Relaxed structures: I4/mcm Zr2Si(001) on Fm-3m Cu(111)

2 cells of Zr2Si(001) on 15 of Cu(111), with [1-10] along [3-41]; the film is strained by −0.9% and −4.7% in the plane and +2.3% along its normal. The learned potential PET-MAD placed the film on the substrate, for up to three pairs of terminations. DFT then relaxed up to 6 Å on each side of the interface, with the rest of the substrate held and the rest of the film rigid, and the same atoms of each slab alone.

The interface (90 Cu, 20 Si and 40 Zr atoms), relaxed in r2SCAN+rVV10:
150
Lattice="-2.5239 8.7432 0 -8.8338 -2.1858 0 0 0 38.4" pbc="T T F"
Cu -7.571 -1.462 6.98
Cu -8.833 0.724 6.98
Cu -6.309 0.724 6.98
Cu -3.785 0.724 6.98
Cu -1.261 0.724 6.98
Cu -10.095 2.909 6.98
Cu -7.571 2.909 6.98
Cu -5.047 2.909 6.98
Cu -2.523 2.909 6.98
Cu -8.833 5.095 6.98
Cu -6.309 5.095 6.98
Cu -3.785 5.095 6.98
Cu -7.571 7.281 6.98
Cu -5.047 7.281 6.98
Cu -2.523 7.281 6.98
Cu -8.834 -0.734 9.007
Cu -6.31 -0.734 9.007
Cu -3.786 -0.734 9.007
Cu -7.572 1.452 9.007
Cu -5.048 1.452 9.007
Cu -2.524 1.452 9.007
Cu -8.834 3.638 9.007
Cu -6.31 3.638 9.007
Cu -3.786 3.638 9.007
Cu -1.262 3.638 9.007
Cu -10.096 5.823 9.007
Cu -7.572 5.824 9.007
Cu -5.048 5.824 9.007
Cu -2.524 5.824 9.007
Cu -3.786 8.009 9.007
Cu -8.829 -2.184 11.04
Cu -7.567 0.002 11.04
Cu -5.043 0.002 11.04
Cu -2.519 0.002 11.04
Cu -8.829 2.188 11.04
Cu -6.305 2.188 11.04
Cu -3.781 2.188 11.04
Cu -1.257 2.188 11.04
Cu -10.091 4.374 11.04
Cu -7.567 4.374 11.04
Cu -5.043 4.374 11.04
Cu -2.519 4.374 11.04
Cu -8.829 6.559 11.04
Cu -6.305 6.559 11.04
Cu -3.781 6.559 11.04
Cu -2.518 7.294 13.04
Cu -7.555 -1.445 13.089
Cu -8.81 0.733 13.084
Cu -6.291 0.728 13.115
Cu -3.768 0.737 13.121
Cu -1.255 0.751 13.088
Cu -10.073 2.909 13.069
Cu -7.561 2.907 13.107
Cu -5.044 2.902 13.077
Cu -2.51 2.911 13.09
Cu -8.821 5.095 13.08
Cu -6.312 5.091 13.088
Cu -3.793 5.102 13.061
Cu -7.567 7.287 13.1
Cu -5.066 7.292 13.064
Cu -2.508 5.841 15.029
Cu -3.807 8.013 15.033
Cu -8.823 -0.695 15.132
Cu -8.821 3.646 15.149
Cu -6.282 3.631 15.136
Cu -3.796 3.636 15.075
Cu -1.217 3.624 15.113
Cu -10.091 5.821 15.073
Cu -7.572 5.823 15.147
Cu -5.071 5.851 15.102
Cu -6.285 -0.739 15.179
Cu -3.795 -0.717 15.159
Cu -7.555 1.442 15.184
Cu -5.027 1.472 15.182
Cu -2.498 1.481 15.224
Cu -2.504 4.383 16.97
Cu -2.582 8.711 16.988
Cu -3.734 6.545 17.068
Cu -2.475 -0.079 17.177
Cu -8.873 2.212 17.246
Cu -6.333 2.175 17.249
Cu -10.145 4.358 17.197
Cu -7.474 4.354 17.198
Cu -4.978 4.468 17.16
Cu -8.903 6.438 17.206
Cu -7.53 -0.112 17.253
Cu -4.994 0.071 17.266
Cu -3.761 2.278 17.283
Cu -6.375 6.585 17.258
Cu -1.216 2.174 17.498
Zr -8.472 -2.024 19.525
Zr -2.444 4.102 19.526
Zr -4.744 6.726 19.55
Zr -5.592 -1.342 19.579
Zr -3.106 0.842 19.567
Zr -7.867 1.245 19.572
Zr -5.343 3.396 19.569
Zr -8.733 4.099 19.564
Si -1.062 2.127 20.88
Si -6.729 5.405 20.919
Si -2.32 6.503 20.883
Si -5.478 1.035 20.96
Zr -4.018 -0.929 22.224
Zr -7.479 -0.341 22.215
Zr -1.243 -0.282 22.196
Zr -9.708 2.353 22.202
Zr -3.472 2.408 22.218
Zr -6.929 2.999 22.223
Zr -4.31 5.135 22.203
Zr -9.159 5.679 22.207
Si -5.475 1.035 23.571
Si -1.058 2.129 23.571
Si -6.734 5.406 23.57
Si -2.32 6.501 23.573
Zr -8.441 -2.017 24.918
Zr -5.662 -1.376 24.917
Zr -3.045 0.763 24.918
Zr -7.903 1.309 24.917
Zr -5.286 3.447 24.918
Zr -8.724 4.041 24.918
Zr -2.507 4.088 24.917
Zr -4.748 6.774 24.917
Si -5.474 1.035 26.264
Si -1.058 2.129 26.272
Si -6.737 5.408 26.272
Si -2.319 6.5 26.264
Zr -4.022 -0.926 27.636
Zr -7.467 -0.333 27.635
Zr -1.247 -0.282 27.635
Zr -9.701 2.353 27.636
Zr -3.482 2.406 27.633
Zr -6.926 2.996 27.635
Zr -4.312 5.131 27.635
Zr -9.161 5.685 27.633
Si -5.475 1.038 28.961
Si -1.058 2.128 28.963
Si -6.737 5.407 28.963
Si -2.32 6.502 28.961
Zr -8.503 -2.031 30.324
Zr -5.599 -1.361 30.319
Zr -3.075 0.826 30.323
Zr -7.877 1.249 30.322
Zr -5.348 3.433 30.324
Zr -8.754 4.104 30.323
Zr -2.444 4.104 30.319
Zr -4.722 6.713 30.322
Si -5.476 1.035 31.468
Si -1.062 2.131 31.46
Si -6.74 5.41 31.46
Si -2.321 6.499 31.468

The strained slab of I4/mcm Zr2Si(001) alone (20 Si and 40 Zr atoms), relaxed in r2SCAN+rVV10:
60
Lattice="-2.5239 8.7432 0 -8.8338 -2.1858 0 0 0 25.6" pbc="T T F"
Zr -8.481 -2.032 6.825
Zr -5.619 -1.363 6.826
Zr -3.057 0.802 6.826
Zr -7.887 1.267 6.826
Zr -5.326 3.432 6.825
Zr -8.736 4.081 6.826
Zr -2.464 4.101 6.826
Zr -4.732 6.732 6.826
Si -5.472 1.035 8.117
Si -1.055 2.128 8.119
Si -6.734 5.406 8.119
Si -2.317 6.499 8.117
Zr -4.029 -0.925 9.464
Zr -7.469 -0.327 9.464
Zr -1.236 -0.284 9.464
Zr -9.708 2.353 9.464
Zr -3.475 2.397 9.464
Zr -6.915 2.995 9.464
Zr -4.314 5.137 9.464
Zr -9.154 5.675 9.464
Si -5.472 1.035 10.832
Si -1.055 2.127 10.827
Si -6.734 5.406 10.827
Si -2.317 6.499 10.832
Zr -8.439 -2.018 12.183
Zr -5.66 -1.377 12.182
Zr -3.043 0.762 12.183
Zr -7.901 1.308 12.182
Zr -5.284 3.446 12.183
Zr -8.722 4.04 12.183
Zr -2.505 4.087 12.182
Zr -4.746 6.773 12.182
Si -5.472 1.034 13.529
Si -1.056 2.128 13.538
Si -6.735 5.407 13.538
Si -2.317 6.499 13.529
Zr -4.02 -0.927 14.901
Zr -7.465 -0.334 14.901
Zr -1.245 -0.283 14.9
Zr -9.699 2.352 14.901
Zr -3.48 2.405 14.898
Zr -6.923 2.995 14.9
Zr -4.31 5.13 14.901
Zr -9.159 5.684 14.898
Si -5.473 1.037 16.226
Si -1.056 2.127 16.229
Si -6.735 5.406 16.229
Si -2.318 6.501 16.226
Zr -8.501 -2.032 17.589
Zr -5.597 -1.362 17.584
Zr -3.073 0.825 17.588
Zr -7.875 1.248 17.588
Zr -5.346 3.432 17.589
Zr -8.752 4.103 17.588
Zr -2.442 4.103 17.584
Zr -4.72 6.712 17.588
Si -5.474 1.034 18.734
Si -1.06 2.13 18.725
Si -6.739 5.409 18.725
Si -2.319 6.498 18.734

The interface (90 Cu, 20 Si and 40 Zr atoms), relaxed in r2SCAN+rVV10:
150
Lattice="-2.5239 8.7432 0 -8.8338 -2.1858 0 0 0 38.4" pbc="T T F"
Cu -7.571 -1.462 6.871
Cu -8.833 0.724 6.871
Cu -6.309 0.724 6.871
Cu -3.785 0.724 6.871
Cu -1.261 0.724 6.871
Cu -10.095 2.909 6.871
Cu -7.571 2.909 6.871
Cu -5.047 2.909 6.871
Cu -2.523 2.909 6.871
Cu -8.833 5.095 6.871
Cu -6.309 5.095 6.871
Cu -3.785 5.095 6.871
Cu -7.571 7.281 6.871
Cu -5.047 7.281 6.871
Cu -2.523 7.281 6.871
Cu -8.834 -0.734 8.898
Cu -6.31 -0.734 8.898
Cu -3.786 -0.734 8.898
Cu -7.572 1.452 8.898
Cu -5.048 1.452 8.898
Cu -2.524 1.452 8.898
Cu -8.834 3.638 8.898
Cu -6.31 3.638 8.898
Cu -3.786 3.638 8.898
Cu -1.262 3.638 8.898
Cu -10.096 5.823 8.898
Cu -7.572 5.824 8.898
Cu -5.048 5.824 8.898
Cu -2.524 5.824 8.898
Cu -3.786 8.009 8.898
Cu -8.829 -2.184 10.931
Cu -7.567 0.002 10.931
Cu -5.043 0.002 10.931
Cu -2.519 0.002 10.931
Cu -8.829 2.188 10.931
Cu -6.305 2.188 10.931
Cu -3.781 2.188 10.931
Cu -1.257 2.188 10.931
Cu -10.091 4.374 10.931
Cu -7.567 4.374 10.931
Cu -5.043 4.374 10.931
Cu -2.519 4.374 10.931
Cu -8.829 6.559 10.931
Cu -6.305 6.559 10.931
Cu -3.781 6.559 10.931
Cu -6.286 0.734 12.944
Cu -7.553 7.295 12.939
Cu -7.596 -1.45 12.972
Cu -8.836 0.721 12.991
Cu -3.76 0.733 12.985
Cu -1.257 0.728 13.019
Cu -10.097 2.906 12.964
Cu -7.56 2.913 12.96
Cu -5.03 2.921 12.98
Cu -2.519 2.908 13.007
Cu -8.837 5.111 12.954
Cu -6.285 5.102 12.974
Cu -3.782 5.092 13.013
Cu -5.031 7.273 13.001
Cu -2.529 7.279 12.97
Cu -6.323 -0.739 14.921
Cu -7.555 5.854 14.935
Cu -3.768 -0.733 15.019
Cu -7.519 1.428 14.967
Cu -5.018 1.485 15.003
Cu -6.288 3.646 15.004
Cu -8.833 3.66 14.957
Cu -1.261 3.65 15.043
Cu -10.131 5.838 14.992
Cu -2.513 5.842 15.028
Cu -8.858 -0.716 15.136
Cu -2.509 1.473 15.095
Cu -3.798 3.618 15.091
Cu -5.028 5.803 15.12
Cu -3.753 8.002 15.058
Cu -5.208 0.051 16.909
Cu -8.647 2.184 16.913
Cu -7.548 4.43 16.923
Cu -8.855 6.554 16.911
Cu -2.424 -0.02 17.035
Cu -2.627 4.44 17.034
Cu -7.544 -0.015 17.112
Cu -6.301 2.252 17.088
Cu -10.041 4.477 17.085
Cu -6.371 6.496 17.105
Cu -3.775 6.586 17.194
Cu -3.776 2.093 17.295
Cu -1.273 2.336 17.302
Cu -8.809 -2.085 17.389
Cu -5.069 4.317 17.384
Si -3.988 -0.52 18.636
Si -9.89 2.751 18.627
Zr -7.682 4.035 19.538
Zr -8.722 6.936 19.534
Zr -8.375 0.717 19.601
Zr -5.51 1.513 19.599
Zr -1.971 0.834 19.67
Zr -3.071 3.576 19.668
Zr -5.184 6.143 19.668
Zr -2.385 7.013 19.668
Si -4.095 -0.518 20.984
Si -9.787 2.747 20.981
Si -8.488 -1.597 21.081
Si -5.391 3.825 21.08
Zr -6.494 -0.242 22.314
Zr -3.913 1.87 22.334
Zr -7.387 2.471 22.314
Zr -1.133 2.545 22.334
Zr -9.581 5.15 22.31
Zr -3.365 5.215 22.326
Zr -6.823 5.821 22.31
Zr -4.205 7.942 22.328
Si -8.505 -1.615 23.663
Si -4.099 -0.53 23.7
Si -9.781 2.758 23.7
Si -5.375 3.844 23.663
Zr -8.33 0.794 25.024
Zr -2.113 0.841 25.023
Zr -5.551 1.435 25.023
Zr -2.934 3.574 25.024
Zr -7.792 4.12 25.023
Zr -5.175 6.258 25.024
Zr -8.612 6.852 25.024
Zr -2.396 6.899 25.023
Si -8.517 -1.618 26.386
Si -4.101 -0.525 26.351
Si -9.78 2.753 26.351
Si -5.362 3.846 26.386
Zr -6.518 -0.255 27.737
Zr -3.916 1.875 27.739
Zr -7.362 2.486 27.74
Zr -1.13 2.538 27.74
Zr -9.595 5.154 27.739
Zr -3.363 5.21 27.737
Zr -6.809 5.817 27.74
Zr -4.208 7.951 27.74
Si -8.518 -1.617 29.036
Si -5.363 3.848 29.036
Si -4.101 -0.525 29.082
Si -9.78 2.754 29.082
Zr -8.362 0.757 30.374
Zr -2.071 0.799 30.374
Zr -5.519 1.474 30.37
Zr -2.981 3.62 30.377
Zr -7.75 4.078 30.374
Zr -5.207 6.222 30.374
Zr -8.66 6.898 30.377
Zr -2.364 6.939 30.37
Si -4.105 -0.52 31.557
Si -9.783 2.759 31.557

The strained slab of I4/mcm Zr2Si(001) alone (20 Si and 40 Zr atoms), relaxed in r2SCAN+rVV10:
60
Lattice="-2.5239 8.7432 0 -8.8338 -2.1858 0 0 0 26.88" pbc="T T F"
Si -4.104 -0.526 6.883
Si -9.784 2.752 6.883
Zr -8.349 0.755 8.103
Zr -2.067 0.808 8.098
Zr -5.538 1.47 8.104
Zr -2.987 3.603 8.099
Zr -7.745 4.086 8.099
Zr -5.194 6.219 8.103
Zr -8.665 6.881 8.099
Zr -2.384 6.934 8.104
Si -8.521 -1.62 9.404
Si -4.104 -0.527 9.353
Si -9.783 2.752 9.354
Si -5.366 3.845 9.405
Zr -6.511 -0.268 10.713
Zr -3.926 1.87 10.711
Zr -7.376 2.492 10.713
Zr -1.127 2.541 10.712
Zr -9.605 5.149 10.711
Zr -3.357 5.197 10.713
Zr -6.806 5.819 10.712
Zr -4.221 7.957 10.713
Si -8.521 -1.62 12.081
Si -4.104 -0.527 12.104
Si -9.783 2.751 12.104
Si -5.366 3.844 12.081
Zr -8.333 0.791 13.441
Zr -2.116 0.839 13.439
Zr -5.554 1.432 13.439
Zr -2.937 3.571 13.44
Zr -7.795 4.118 13.439
Zr -5.178 6.256 13.441
Zr -8.616 6.85 13.44
Zr -2.399 6.897 13.439
Si -8.52 -1.621 14.802
Si -4.104 -0.527 14.768
Si -9.783 2.751 14.768
Si -5.365 3.844 14.802
Zr -6.521 -0.257 16.154
Zr -3.919 1.873 16.155
Zr -7.366 2.484 16.156
Zr -1.133 2.536 16.157
Zr -9.598 5.151 16.155
Zr -3.366 5.208 16.154
Zr -6.812 5.815 16.157
Zr -4.211 7.948 16.156
Si -8.521 -1.619 17.453
Si -4.105 -0.527 17.498
Si -9.784 2.752 17.498
Si -5.366 3.845 17.453
Zr -8.365 0.755 18.79
Zr -2.074 0.797 18.791
Zr -5.522 1.472 18.786
Zr -2.984 3.617 18.793
Zr -7.753 4.075 18.791
Zr -5.21 6.22 18.79
Zr -8.663 6.896 18.793
Zr -2.367 6.936 18.786
Si -4.108 -0.522 19.974
Si -9.787 2.756 19.974

The interface (90 Cu, 20 Si and 40 Zr atoms), relaxed in r2SCAN+rVV10:
150
Lattice="-2.5239 8.7432 0 -8.8338 -2.1858 0 0 0 38.4" pbc="T T F"
Cu -7.571 -1.462 7.369
Cu -8.833 0.724 7.369
Cu -6.309 0.724 7.369
Cu -3.785 0.724 7.369
Cu -1.261 0.724 7.369
Cu -10.095 2.909 7.369
Cu -7.571 2.909 7.369
Cu -5.047 2.909 7.369
Cu -2.523 2.909 7.369
Cu -8.833 5.095 7.369
Cu -6.309 5.095 7.369
Cu -3.785 5.095 7.369
Cu -7.571 7.281 7.369
Cu -5.047 7.281 7.369
Cu -2.523 7.281 7.369
Cu -8.834 -0.734 9.396
Cu -6.31 -0.734 9.396
Cu -3.786 -0.734 9.396
Cu -7.572 1.452 9.396
Cu -5.048 1.452 9.396
Cu -2.524 1.452 9.396
Cu -8.834 3.638 9.396
Cu -6.31 3.638 9.396
Cu -3.786 3.638 9.396
Cu -1.262 3.638 9.396
Cu -10.096 5.823 9.396
Cu -7.572 5.824 9.396
Cu -5.048 5.824 9.396
Cu -2.524 5.824 9.396
Cu -3.786 8.009 9.396
Cu -8.829 -2.184 11.429
Cu -7.567 0.002 11.429
Cu -5.043 0.002 11.429
Cu -2.519 0.002 11.429
Cu -8.829 2.188 11.429
Cu -6.305 2.188 11.429
Cu -3.781 2.188 11.429
Cu -1.257 2.188 11.429
Cu -10.091 4.374 11.429
Cu -7.567 4.374 11.429
Cu -5.043 4.374 11.429
Cu -2.519 4.374 11.429
Cu -8.829 6.559 11.429
Cu -6.305 6.559 11.429
Cu -3.781 6.559 11.429
Cu -8.823 5.096 13.449
Cu -6.302 5.088 13.449
Cu -7.541 -1.456 13.455
Cu -6.291 0.731 13.495
Cu -3.76 0.724 13.499
Cu -8.828 0.751 13.468
Cu -1.261 0.756 13.456
Cu -10.105 2.919 13.468
Cu -7.565 2.905 13.478
Cu -5.012 2.902 13.498
Cu -2.527 2.925 13.525
Cu -3.791 5.081 13.511
Cu -7.544 7.293 13.486
Cu -5.043 7.282 13.477
Cu -2.524 7.284 13.468
Cu -8.77 -0.731 15.435
Cu -8.862 3.633 15.489
Cu -6.265 3.632 15.468
Cu -1.259 3.693 15.533
Cu -10.088 5.807 15.477
Cu -7.574 5.82 15.477
Cu -5.097 5.801 15.508
Cu -2.562 5.824 15.544
Cu -3.786 8.094 15.453
Cu -6.266 -0.746 15.551
Cu -3.739 -0.71 15.592
Cu -7.561 1.443 15.557
Cu -5 1.441 15.559
Cu -2.54 1.489 15.6
Cu -3.791 3.664 15.733
Cu -1.053 2.206 17.39
Cu -7.554 4.261 17.397
Cu -3.989 6.752 17.376
Cu -6.24 2.273 17.485
Cu -11.328 6.537 17.516
Cu -7.53 -0.12 17.623
Cu -10.144 4.357 17.578
Cu -8.87 6.45 17.566
Cu -6.406 6.596 17.571
Cu -5.011 -0.037 17.65
Cu -8.721 2.198 17.684
Cu -2.539 0.093 17.834
Cu -2.354 4.301 17.832
Cu -3.897 2.28 17.875
Cu -5.003 4.548 17.982
Si -3.018 6.132 19.229
Si -6.36 0.91 19.277
Si -2.088 1.929 19.288
Si -7.523 5.404 19.264
Zr -6.551 -1.505 20.341
Zr -0.533 -0.056 20.257
Zr -8.821 1.056 20.307
Zr -6.189 3.304 20.34
Zr -9.468 3.844 20.331
Zr -5.464 6.604 20.317
Zr -3.977 0.545 20.414
Zr -3.429 3.859 20.491
Si -6.37 0.881 21.732
Si -1.941 1.907 21.738
Si -7.553 5.285 21.714
Si -3.117 6.306 21.709
Zr -4.89 -1.091 23.044
Zr -8.337 -0.519 23.014
Zr -2.085 -0.483 23.032
Zr -7.787 2.837 23.026
Zr -1.714 4.342 23.034
Zr -5.157 4.963 23.047
Zr -9.999 5.498 23.012
Zr -4.356 2.217 23.063
Si -6.33 0.854 24.392
Si -1.913 1.947 24.384
Si -7.592 5.225 24.384
Si -3.175 6.319 24.392
Zr -6.518 -1.558 25.738
Zr -0.463 -0.013 25.74
Zr -3.901 0.581 25.739
Zr -8.759 1.128 25.738
Zr -6.142 3.266 25.74
Zr -9.579 3.86 25.739
Zr -3.363 3.906 25.738
Zr -5.604 6.592 25.738
Si -6.329 0.853 27.091
Si -1.913 1.947 27.098
Si -7.592 5.225 27.098
Si -3.175 6.318 27.091
Zr -8.324 -0.496 28.449
Zr -4.336 2.206 28.45
Zr -5.169 4.968 28.449
Zr -10.014 5.484 28.45
Zr -4.895 -1.114 28.451
Zr -2.086 -0.457 28.451
Zr -7.764 2.822 28.451
Zr -1.74 4.35 28.451
Si -6.332 0.853 29.755
Si -1.913 1.947 29.755
Si -7.592 5.226 29.755
Si -3.177 6.318 29.755
Zr -3.902 0.6 31.049
Zr -9.581 3.879 31.049
Zr -6.51 -1.542 31.052
Zr -0.473 -0.03 31.051
Zr -8.762 1.112 31.052
Zr -6.152 3.248 31.051
Zr -3.355 3.923 31.052
Zr -5.607 6.577 31.052

The strained slab of I4/mcm Zr2Si(001) alone (20 Si and 40 Zr atoms), relaxed in r2SCAN+rVV10:
60
Lattice="-2.5239 8.7432 0 -8.8338 -2.1858 0 0 0 25.6" pbc="T T F"
Si -6.341 0.867 6.886
Si -1.924 1.96 6.886
Si -7.603 5.239 6.886
Si -3.186 6.332 6.886
Zr -6.498 -1.542 8.035
Zr -0.505 -0.003 8.035
Zr -3.932 0.62 8.035
Zr -8.75 1.114 8.035
Zr -6.184 3.276 8.035
Zr -9.61 3.898 8.035
Zr -3.343 3.923 8.035
Zr -5.595 6.579 8.035
Si -6.341 0.867 9.363
Si -1.924 1.96 9.365
Si -7.603 5.239 9.364
Si -3.186 6.331 9.363
Zr -4.894 -1.093 10.707
Zr -8.335 -0.499 10.707
Zr -2.109 -0.452 10.707
Zr -4.347 2.233 10.707
Zr -7.788 2.827 10.707
Zr -1.739 4.372 10.707
Zr -5.18 4.965 10.707
Zr -10.026 5.512 10.707
Si -6.341 0.867 12.07
Si -1.924 1.96 12.062
Si -7.603 5.238 12.062
Si -3.186 6.332 12.07
Zr -6.529 -1.545 13.416
Zr -0.474 0 13.417
Zr -3.911 0.594 13.417
Zr -8.77 1.141 13.416
Zr -6.153 3.279 13.417
Zr -9.59 3.873 13.417
Zr -3.374 3.919 13.416
Zr -5.615 6.605 13.416
Si -6.34 0.866 14.769
Si -1.924 1.96 14.775
Si -7.602 5.238 14.775
Si -3.185 6.331 14.769
Zr -4.906 -1.101 16.129
Zr -8.335 -0.483 16.127
Zr -2.096 -0.444 16.129
Zr -4.346 2.219 16.127
Zr -7.775 2.835 16.129
Zr -1.751 4.363 16.129
Zr -5.18 4.981 16.127
Zr -10.025 5.497 16.127
Si -6.343 0.866 17.433
Si -1.924 1.96 17.433
Si -7.603 5.239 17.433
Si -3.188 6.331 17.433
Zr -6.521 -1.529 18.729
Zr -0.483 -0.017 18.729
Zr -3.913 0.613 18.726
Zr -8.773 1.125 18.729
Zr -6.162 3.261 18.729
Zr -9.592 3.892 18.726
Zr -3.366 3.936 18.729
Zr -5.618 6.59 18.729
